Relaxed surfaces of Ba5Ag2Bi (I4/mcm)

Miller indices refer to the conventional cell with roughly a = 9.0 Å, c = 17.3 Å. A slab's termination, or an adsorbate's site, needn't be the most stable one. Unless it was free, the lattice is the bulk crystal's, which may come from another functional.

A (001) slab (8 Ag, 20 Ba and 4 Bi atoms, net moment 2.8 μB), relaxed in r2SCAN with the first 10 atoms held:
32
Lattice="9.1356 0 0 0.1344 9.1346 0 0 0 29.9716" pbc="T T F"
Ba 1.572 3.041 14.133
Ba 7.698 6.094 14.133
Ba 6.096 1.506 14.156
Ba 3.174 7.628 14.156
Bi 0 0 15.816
Bi 4.635 4.567 15.816
Ba 3.063 1.527 17.498
Ba 7.674 3.061 17.475
Ba 1.596 6.074 17.475
Ba 6.207 7.608 17.498
Bi 0 0 8.442
Bi 4.635 4.567 8.442
Ba 6.247 1.654 9.31
Ba 1.715 2.896 9.293
Ba 7.556 6.239 9.293
Ba 3.023 7.48 9.31
Ag 3.573 1.01 11.804
Ag 8.188 3.567 11.799
Ag 1.082 5.567 11.799
Ag 5.697 8.125 11.804
Ba 0 0 11.91
Ba 4.635 4.567 11.91
Ba 0 0 19.528
Ba 4.635 4.567 19.528
Ag 5.674 1.09 19.861
Ag 1.13 3.489 19.865
Ag 8.14 5.646 19.865
Ag 3.596 8.045 19.861
Ba 3.01 1.581 22.037
Ba 6.26 7.554 22.037
Ba 7.602 2.989 22.052
Ba 1.669 6.145 22.052

A (001) slab (16 Ag, 40 Ba and 8 Bi atoms, net moment 6.1 μB), relaxed in r2SCAN:
64
Lattice="9.1356 0 0 -0.2689 18.2693 0 0 0 31.6311" pbc="T T F"
Bi 4.583 4.568 8.43
Bi -0.218 18.258 8.425
Ba 1.594 2.997 9.247
Ba 6.195 1.583 9.255
Ba 7.363 6.283 9.417
Ba 7.328 15.368 9.435
Ba 2.596 16.574 9.424
Ba 2.912 7.431 9.451
Ba 5.997 10.785 9.595
Ba 1.408 12.038 9.574
Ag 0.891 5.63 11.742
Ag 5.278 17.21 11.74
Ag 3.545 0.978 11.792
Ag 8.067 3.576 11.792
Ag 5.538 8.143 11.785
Ag 3.368 10.2 11.765
Ag 7.902 12.624 11.76
Ag 0.868 14.682 11.771
Ba 0.003 0.108 11.913
Ba 4.533 4.451 11.917
Ba -0.108 9.074 12.082
Ba 4.37 13.761 12.07
Ba 7.497 6.083 14.146
Ba 2.967 7.58 14.103
Ba 5.937 10.671 14.135
Ba 7.434 15.226 14.105
Ba 2.743 16.742 14.123
Ba 6.072 1.493 14.151
Ba 1.468 3.089 14.159
Ba 1.333 12.179 14.152
Bi 9.13 0.013 15.813
Bi 4.506 4.554 15.819
Bi -0.132 9.099 15.82
Bi 4.364 13.738 15.812
Ba 3.032 1.478 17.472
Ba 7.564 3.075 17.48
Ba 1.488 6.095 17.508
Ba 5.934 7.611 17.527
Ba 2.899 10.657 17.479
Ba 7.43 12.166 17.496
Ba 1.265 15.257 17.528
Ba 5.871 16.754 17.485
Ba 4.34 13.762 19.55
Ba 8.997 9.075 19.561
Ba 9.103 0.116 19.714
Ba 4.498 4.459 19.718
Ag 5.57 0.991 19.839
Ag 0.956 3.59 19.84
Ag 7.829 14.694 19.846
Ag 8.089 5.627 19.891
Ag 3.364 8.155 19.861
Ag 5.465 10.212 19.871
Ag 0.863 12.637 19.866
Ag 3.341 17.207 19.89
Ba 7.37 12.052 22.036
Ba 2.823 10.799 22.057
Ba 1.636 6.262 22.207
Ba 6.039 7.469 22.196
Ba 1.32 15.405 22.18
Ba 6.005 16.554 22.214
Ba 2.907 1.57 22.384
Ba 7.442 2.984 22.376
Bi 9.053 0 23.202
Bi 4.449 4.578 23.206

A (103) slab (12 Ag, 30 Ba and 6 Bi atoms, net moment 5.6 μB), relaxed in r2SCAN with the first 19 atoms held:
48
Lattice="9.1356 0 0 4.3662 15.824 0 0 0 29.6665" pbc="T T F"
Ba 6.096 5.465 12.469
Bi 4.635 1.985 12.564
Ba 10.573 14.334 12.628
Ag 5.637 8.859 13.163
Ba 1.572 4.148 13.257
Ba 9.136 7.919 13.706
Ag 3.498 6.979 14.249
Ba 7.564 11.69 14.155
Ba 7.698 1.504 14.784
Bi 4.501 13.854 14.848
Ba 3.039 10.373 14.943
Ag 8.081 4.922 15.438
Ba 3.174 0.164 15.532
Ba 4.635 3.964 15.991
Ba 6.096 7.765 16.45
Ag 1.189 3.007 16.544
Ba 10.597 13.38 17.039
Bi 9.136 9.899 17.133
Ba 10.707 6.424 17.197
Ba 5.935 13.328 8.043
Ag 1.24 0.774 8.848
Ba 10.604 12.119 8.773
Ba 4.698 0.209 9.291
Ba 2.85 3.869 9.559
Ag 12.537 14.829 9.746
Ba 7.768 2.627 10.122
Ba 7.534 9.137 10.102
Bi 9.175 5.931 10.534
Ag 7.951 12.776 10.782
Ba 2.897 8.087 10.898
Ba 4.541 11.904 11.663
Ag 10.115 10.903 11.889
Ba 5.939 15.692 11.934
Ba 6.02 12.045 17.728
Ag 5.598 0.933 17.845
Ba 0.166 0.004 18.153
Ba 7.555 3.732 18.914
Ag 8.028 14.896 18.918
Bi 4.648 5.937 19.154
Ba 3.078 9.186 19.642
Ba 2.967 2.793 19.748
Ag 12.549 12.739 19.924
Ba 7.357 8.042 20.206
Ba 9.13 11.742 20.372
Ag 5.658 11.095 20.786
Ba 10.691 15.595 21.073
Bi 9.177 1.663 21.252
Ba 5.859 14.417 21.796
